Relaxed point defects in Cu2ZnGeTeSe3 (P1)

Each is one defect in a periodic cell, named by the atoms that it adds and removes. Nearby atoms may have rearranged, and its site needn't be the most stable one. Unless it was free, the lattice is the bulk crystal's, which may come from another functional.

Ge in place of one Zn atom (Cu12Ge7Se18Te6Zn5, charge +2), loosely relaxed in r2SCAN+rVV10:
48
Lattice="-8.5076 -2.8026 5.6284 -8.5236 2.8186 -5.6363 2.762 -8.5552 -5.6468" pbc="T T T"
Se -8.62 -2.878 -7.154
Te -5.699 -5.736 -7.132
Cu -4.252 -7.205 -5.674
Zn -7.215 -4.223 -5.683
Zn -1.544 -4.243 -5.657
Cu -9.917 -1.533 -5.665
Cu -9.902 -7.223 -5.624
Cu 1.433 -7.218 -5.635
Cu -4.205 -1.537 -5.61
Zn -7.207 1.442 -5.637
Se -11.405 -8.549 -4.326
Se -5.737 -8.517 -4.346
Se -0.07 -8.524 -4.314
Se -14.275 -5.75 -4.279
Se -8.584 -5.734 -4.309
Se -2.951 -5.734 -4.319
Se -11.379 -2.867 -4.312
Se -5.711 -2.854 -4.319
Se -8.611 -0.065 -4.306
Cu -12.736 -7.071 -2.971
Cu -7.086 -7.079 -2.965
Cu -1.438 -7.044 -2.975
Ge -4.322 -4.288 -2.966
Cu -12.763 -1.389 -2.978
Cu -7.068 -1.375 -2.98
Ge -9.996 -4.397 -2.878
Ge 1.28 -4.276 -2.881
Ge -4.322 1.344 -2.92
Ge -10.017 1.355 -2.938
Te -2.82 -8.573 -1.483
Te -8.524 -8.548 -1.466
Se -11.454 -5.692 -1.494
Se -5.788 -5.68 -1.506
Te -8.479 -2.85 -1.466
Te -2.819 -2.849 -1.456
Se -11.435 0.001 -1.535
Se -5.751 0.005 -1.532
Te -14.145 -2.859 -1.437
Ge -4.379 -7.064 -0.042
Cu -7.04 -4.326 0.022
Zn -10.051 -1.343 -0.026
Zn -4.365 -1.316 -0.044
Se -8.537 -5.653 1.318
Se -11.407 -2.847 1.332
Se -5.73 -2.822 1.34
Cu -9.902 -4.182 2.662
Ge -7.233 -1.482 2.684
Se -8.581 -2.829 4.138

Zn in place of one Cu atom (Cu23Ge12Se36Te12Zn13, charge +1), relaxed in r2SCAN+rVV10:
96
Lattice="8.5922 8.5446 5.6521 -5.693 5.6264 -11.2673 -5.5926 5.7473 11.2779" pbc="T T T"
Cu -4.221 7.121 -8.581
Te -5.62 5.623 -7.08
Se -2.897 8.478 -7.116
Te 0.085 11.301 -7.071
Cu -4.172 4.149 -5.627
Zn -1.488 7.149 -5.629
Cu -4.15 9.839 -5.607
Se -2.863 5.636 -4.289
Se -5.627 8.51 -4.287
Se 0.054 8.509 -4.29
Se -2.83 11.324 -4.277
Cu -1.357 4.29 -2.967
Cu -7.019 9.965 -2.957
Cu -1.322 9.978 -2.956
Ge -4.297 7.024 -2.902
Ge 1.411 12.709 -2.895
Te -2.774 2.818 -1.455
Se -0.036 5.665 -1.503
Se -5.63 11.311 -1.511
Se -0.004 11.352 -1.493
Te -8.416 8.484 -1.443
Te -2.727 8.488 -1.448
Te 2.937 8.496 -1.436
Te -2.69 14.184 -1.428
Zn 1.331 4.356 0.025
Cu -1.287 7.015 0.015
Zn -4.234 9.978 0.028
Zn 1.395 10.02 -0.006
Zn -6.952 12.705 -0.004
Cu -1.252 12.701 0.024
Zn 1.435 15.693 0.003
Se -0.025 2.822 1.346
Se -2.774 5.694 1.335
Se 2.897 5.708 1.337
Se -5.651 8.492 1.346
Se 0.021 8.509 1.347
Se 2.935 11.375 1.345
Se -8.455 11.35 1.378
Se -2.73 11.377 1.351
Se -5.603 14.214 1.389
Se 0.058 14.187 1.357
Ge -1.453 4.221 2.733
Cu -4.142 7.156 2.678
Cu 1.517 7.167 2.678
Ge -1.402 9.892 2.744
Ge 4.261 9.896 2.736
Cu -4.102 12.825 2.698
Cu 1.563 12.842 2.681
Ge -1.383 15.571 2.734
Ge 4.184 4.233 2.757
Ge -7.047 9.875 2.76
Se -2.832 8.541 4.139
Se 2.841 8.539 4.137
Se -2.803 14.229 4.147
Te -5.567 5.688 4.188
Te 0.11 5.684 4.191
Te -5.528 11.376 4.219
Te 0.146 11.372 4.198
Se 2.882 14.211 4.152
Zn -1.435 7.203 5.617
Zn 4.238 7.209 5.624
Cu 1.594 9.899 5.648
Zn -1.398 12.893 5.627
Zn 4.283 12.875 5.636
Zn -1.388 18.526 5.615
Cu -4.08 9.886 5.66
Cu 7.253 9.886 5.657
Cu -4.058 15.577 5.663
Cu 1.624 15.557 5.661
Se -2.803 5.683 6.973
Se -5.57 8.568 6.978
Se 0.098 8.579 6.964
Se 5.776 8.56 6.979
Se -2.775 11.388 6.986
Se 2.904 11.373 6.993
Se 0.136 14.245 6.988
Se -2.745 17.056 7.007
Ge -4.27 7.044 8.338
Ge 1.452 7.126 8.345
Cu 4.411 10.033 8.315
Cu -1.249 10.057 8.296
Cu -1.235 15.712 8.326
Ge -4.207 12.776 8.377
Ge 1.473 12.768 8.371
Te -2.743 8.606 9.778
Se 0.045 11.42 9.782
Se 5.73 11.401 9.784
Se 0.083 17.096 9.784
Zn 1.458 10.092 11.243
Cu 4.464 12.746 11.29
Cu -1.21 12.773 11.294
Zn 1.482 15.748 11.269
Se 2.976 11.434 12.623
Se 0.104 14.253 12.632
Cu 1.597 12.899 13.957
Se 2.913 14.272 15.431

Cu in place of one Zn atom (Cu25Ge12Se36Te12Zn11, charge -1), relaxed in r2SCAN+rVV10:
96
Lattice="8.5922 8.5446 5.6521 -5.693 5.6264 -11.2673 -5.5926 5.7473 11.2779" pbc="T T T"
Cu -4.229 7.121 -8.614
Te -5.623 5.626 -7.089
Se -2.884 8.484 -7.145
Te 0.089 11.306 -7.068
Zn -1.494 7.156 -5.647
Cu -4.148 9.831 -5.631
Se -2.865 5.636 -4.293
Se -5.63 8.508 -4.297
Se 0.047 8.508 -4.294
Se -2.833 11.316 -4.282
Cu -1.346 4.313 -2.953
Cu -7.003 9.976 -2.955
Cu -1.331 9.97 -2.951
Ge -4.297 7.028 -2.907
Ge 1.335 6.997 -2.875
Ge 1.407 12.704 -2.896
Te -2.761 2.811 -1.45
Se -0.005 5.619 -1.465
Se -0.007 11.344 -1.484
Se -5.691 11.356 -1.487
Te -8.424 8.5 -1.439
Te -2.739 8.486 -1.434
Te 2.925 8.475 -1.439
Te -2.717 14.176 -1.434
Cu -1.319 1.344 0.024
Cu 1.352 4.338 0.016
Cu -1.278 6.99 -0.003
Zn -4.289 10.012 -0.012
Zn 1.397 9.997 0
Cu -6.96 12.733 -0.002
Cu -1.271 12.699 0.024
Cu 4.413 12.693 0.02
Zn 1.426 15.687 -0.003
Se 0.01 2.85 1.303
Se -2.771 5.686 1.347
Se 2.869 5.664 1.305
Se -8.424 11.394 1.341
Se 2.927 11.371 1.349
Se -5.658 8.506 1.356
Se 0.017 8.49 1.352
Se -2.757 11.374 1.351
Se -5.635 14.198 1.367
Se 0.049 14.183 1.362
Ge -1.427 4.167 2.704
Cu 1.546 7.142 2.662
Cu -4.149 7.154 2.679
Ge -7.102 9.905 2.733
Ge -1.418 9.884 2.732
Ge 4.264 9.892 2.744
Cu -4.131 12.848 2.69
Cu 1.553 12.836 2.692
Ge -1.388 15.576 2.747
Se -2.836 8.537 4.147
Se 2.836 8.536 4.143
Te -5.575 5.683 4.193
Te 0.101 5.674 4.171
Te -5.544 11.366 4.205
Te 0.132 11.361 4.205
Se -2.801 14.217 4.157
Se 2.881 14.21 4.156
Zn -1.431 7.184 5.621
Zn 4.239 7.2 5.626
Zn 4.294 12.874 5.641
Zn -1.374 18.579 5.643
Cu -4.096 9.888 5.663
Cu 1.578 9.882 5.662
Zn -1.414 12.867 5.652
Cu -4.059 15.576 5.664
Cu 1.618 15.565 5.665
Se -2.814 5.69 6.981
Se -5.572 8.562 6.994
Se 0.089 8.561 6.985
Se 5.773 8.559 6.98
Se -2.79 11.376 7.01
Se 2.9 11.371 6.99
Se 0.132 14.241 6.989
Se -2.742 17.062 7.002
Cu -1.297 10.003 8.343
Cu 4.4 10.024 8.323
Cu -1.248 15.705 8.334
Ge -4.206 7.109 8.397
Ge 1.421 7.077 8.369
Ge 1.459 12.755 8.382
Se 0.033 11.407 9.785
Se 5.716 11.397 9.793
Se 0.083 17.079 9.796
Te -2.746 8.61 9.89
Zn 1.432 10.07 11.274
Cu -1.221 12.751 11.316
Cu 4.461 12.753 11.299
Zn 1.492 15.753 11.292
Se 2.974 11.432 12.624
Se 0.101 14.248 12.633
Ge -1.39 9.997 13.988
Cu 1.606 12.907 13.965
Se 2.931 14.284 15.42
